Relaxed crystal structures

LiYbCu2P2 (P-3m1), relaxed in r2SCAN:
{"group": "P-3m1", "cell": {"a": 3.953, "c": 6.538}, "sites": [["Li", "1a", 0, 0, 0], ["Yb", "1b", 0, 0, 0.5], ["Cu", "2d", "1/3", "2/3", 0.1648], ["P", "2d", "1/3", "2/3", 0.7636]]}

LiCaCu2P2 (P-3m1), relaxed in r2SCAN:
{"group": "P-3m1", "cell": {"a": 3.965, "c": 6.749}, "sites": [["Li", "1a", 0, 0, 0], ["Ca", "1b", 0, 0, 0.5], ["Cu", "2d", "1/3", "2/3", 0.1566], ["P", "2d", "1/3", "2/3", 0.7766]]}

Li2Cu3Zn (P-3m1), relaxed in r2SCAN:
{"group": "P-3m1", "cell": {"a": 4.105, "c": 4.998}, "sites": [["Zn", "1a", 0, 0, 0], ["Cu", "1b", 0, 0, 0.5], ["Cu", "2d", "1/3", "2/3", 0.1717], ["Li", "2d", "1/3", "2/3", 0.6756]]}

LiCu2Zn3 (P-3m1), relaxed in r2SCAN:
{"group": "P-3m1", "cell": {"a": 4.151, "c": 5.068}, "sites": [["Li", "1a", 0, 0, 0], ["Zn", "1b", 0, 0, 0.5], ["Zn", "2d", "1/3", "2/3", 0.1627], ["Cu", "2d", "1/3", "2/3", 0.6595]]}

LiCuZn4 (P-3m1), relaxed in r2SCAN:
{"group": "P-3m1", "cell": {"a": 4.199, "c": 5.184}, "sites": [["Li", "1a", 0, 0, 0], ["Cu", "1b", 0, 0, 0.5], ["Zn", "2d", "1/3", "2/3", 0.1757], ["Zn", "2d", "1/3", "2/3", 0.6712]]}

Li2CuZn3 (P-3m1), relaxed in r2SCAN:
{"group": "P-3m1", "cell": {"a": 4.207, "c": 5.112}, "sites": [["Cu", "1a", 0, 0, 0], ["Zn", "1b", 0, 0, 0.5], ["Zn", "2d", "1/3", "2/3", 0.1691], ["Li", "2d", "1/3", "2/3", 0.6836]]}

LiCu2Zn2Ga (P-3m1), relaxed in r2SCAN:
{"group": "P-3m1", "cell": {"a": 4.153, "c": 5.134}, "sites": [["Li", "1a", 0, 0, 0], ["Ga", "1b", 0, 0, 0.5], ["Zn", "2d", "1/3", "2/3", 0.1627], ["Cu", "2d", "1/3", "2/3", 0.6665]]}

LiCu3Ga2 (P-3m1), relaxed in r2SCAN:
{"group": "P-3m1", "cell": {"a": 4.146, "c": 5.125}, "sites": [["Li", "1a", 0, 0, 0], ["Cu", "1b", 0, 0, 0.5], ["Cu", "2d", "1/3", "2/3", 0.1995], ["Ga", "2d", "1/3", "2/3", 0.6995]]}
